Relaxed structures: Si0.875Sn0.125/Ge on Si0.875Sn0.125(001)

Each layer is strained to the substrate's lattice, and an alloy is one quasirandom cell.

A superlattice of the two layers (Ge48Si43Sn5), relaxed in r2SCAN:
96
Lattice="7.8758 0 0 0 7.8758 0 0 0 33.8243" pbc="T T T"
Si 3.96 3.933 0.746
Si 7.86 3.97 0.706
Si 7.871 7.83 0.728
Si 3.95 7.869 0.768
Si 1.953 3.963 2.009
Si 5.93 3.95 2.094
Si 1.954 7.837 2.066
Si 5.93 7.849 2.099
Si 1.852 1.991 3.28
Si 6.03 1.962 3.394
Si 1.981 5.866 3.428
Si 5.902 5.898 3.485
Si 0.062 1.986 4.779
Sn 3.886 1.983 4.784
Si 0.031 5.879 4.775
Si 3.912 5.869 4.841
Si 0.144 7.858 6.061
Si 0.035 3.948 6.168
Si 3.786 7.765 6.21
Si 3.92 4.02 6.316
Sn 5.946 0.067 7.517
Si 5.956 3.887 7.524
Si 1.933 3.973 7.629
Si 1.916 7.832 7.621
Si 1.856 1.968 8.907
Si 6.036 2.099 9.004
Si 1.939 5.903 9.052
Sn 5.909 5.805 9.17
Si 0.036 2.003 10.419
Sn 3.918 1.996 10.422
Si 0.14 5.899 10.54
Si 3.78 5.894 10.557
Si 0.026 0.011 11.792
Si 0.057 3.948 11.836
Si 3.908 7.795 11.925
Si 3.882 4.031 11.97
Si 1.925 0.001 13.226
Si 5.946 3.983 13.174
Si 5.946 7.842 13.167
Si 1.926 3.95 13.282
Si 6.016 1.973 14.444
Si 1.853 1.962 14.536
Si 1.936 5.925 14.614
Si 5.937 5.914 14.583
Sn 3.959 1.968 15.944
Si 7.849 1.968 15.922
Si 3.943 5.918 15.923
Si 7.866 5.918 15.961
Ge 7.859 0.01 17.336
Ge 7.863 3.938 17.325
Ge 3.944 4.067 17.423
Ge 3.948 7.756 17.435
Ge 1.944 3.962 18.803
Ge 5.927 3.968 18.821
Ge 1.943 7.858 18.807
Ge 5.928 7.853 18.832
Ge 1.971 1.973 20.222
Ge 5.901 1.974 20.232
Ge 1.932 5.909 20.267
Ge 5.941 5.907 20.286
Ge 0.001 1.972 21.668
Ge 3.934 1.972 21.673
Ge 0.003 5.907 21.738
Ge 3.932 5.907 21.673
Ge 0.001 0.017 23.134
Ge 3.936 0.001 23.114
Ge 0.002 3.923 23.135
Ge 3.935 3.939 23.115
Ge 1.973 0.005 24.562
Ge 5.902 0.004 24.56
Ge 1.973 3.932 24.562
Ge 5.902 3.932 24.56
Ge 1.973 1.969 26
Ge 5.904 1.968 26.001
Ge 1.97 5.905 25.994
Ge 5.907 5.905 25.995
Ge 0.003 1.967 27.434
Ge 3.937 1.967 27.433
Ge 0.003 5.903 27.434
Ge 3.937 5.903 27.434
Ge 3.936 0.002 28.864
Ge 0.004 3.934 28.876
Ge 3.937 3.93 28.869
Ge 0.006 7.874 28.871
Ge 1.976 0 30.311
Ge 5.904 0.002 30.294
Ge 1.976 3.928 30.315
Ge 5.904 3.927 30.305
Ge 5.911 1.957 31.745
Ge 1.985 5.903 31.741
Ge 5.894 5.908 31.715
Ge 1.97 1.962 31.762
Ge 7.864 5.906 33.131
Ge 3.95 1.957 33.198
Ge 7.87 1.957 33.203
Ge 3.954 5.906 33.193
